Relaxed point defects in HfPt5Sn (P4/mmm)

Each is one defect in a periodic cell, named by the atoms that it adds and removes. Nearby atoms may have rearranged, and its site needn't be the most stable one. Unless it was free, the lattice is the bulk crystal's, which may come from another functional.

One Pt vacancy (Hf8Pt39Sn8), relaxed in LDA:
55
Lattice="0 -7.9611 7.4464 -7.9611 0 7.4464 -15.9222 -15.9222 14.8927" pbc="T T T"
Pt -1.988 -3.993 5.539
Pt -3.981 -1.99 5.524
Hf -3.983 -7.954 7.441
Pt -5.974 -5.971 7.45
Hf -3.983 -3.988 7.441
Hf -7.961 -3.975 7.45
Pt -7.961 -9.972 9.374
Pt -3.981 -9.951 9.37
Pt -9.957 -7.962 9.373
Pt -5.965 -7.962 9.373
Pt -7.961 -5.971 9.379
Pt -9.957 -3.98 9.373
Sn -9.946 -9.949 11.177
Sn -5.976 -9.949 11.177
Sn -9.961 -5.971 11.173
Pt -11.968 -5.971 12.941
Pt -9.945 -11.942 12.962
Pt -5.978 -11.942 12.962
Pt -11.942 -9.951 12.97
Pt -7.961 -9.923 12.998
Pt -9.949 -7.949 12.985
Pt -5.973 -7.949 12.985
Pt -7.961 -5.971 12.99
Hf -15.922 -15.886 14.933
Hf -11.939 -15.915 14.887
Pt -13.964 -13.932 14.919
Pt -9.948 -13.932 14.896
Hf -15.922 -11.978 14.933
Hf -11.939 -11.949 14.887
Pt -13.931 -9.958 14.899
Pt -9.952 -9.945 14.899
Hf -15.922 -7.966 14.897
Pt -15.922 -17.892 16.82
Pt -11.942 -17.912 16.816
Pt -17.907 -15.907 16.819
Pt -13.938 -15.907 16.819
Pt -11.963 -13.932 16.82
Pt -17.907 -11.957 16.819
Pt -13.938 -11.957 16.819
Sn -17.907 -17.915 18.623
Sn -13.938 -17.915 18.623
Sn -17.813 -13.932 18.565
Sn -14.031 -13.932 18.565
Pt -13.934 -19.915 20.432
Pt -15.922 -17.941 20.444
Pt -17.906 -15.921 20.409
Pt -13.939 -15.921 20.409
Pt -19.876 -13.932 20.387
Pt -15.922 -13.932 20.416
Pt -21.892 -17.906 22.346
Pt -17.913 -17.919 22.346
Pt -17.881 -21.893 22.366
Pt -19.881 -21.893 24.267
Pt -21.888 -19.902 24.265
Sn -21.884 -21.893 26.066
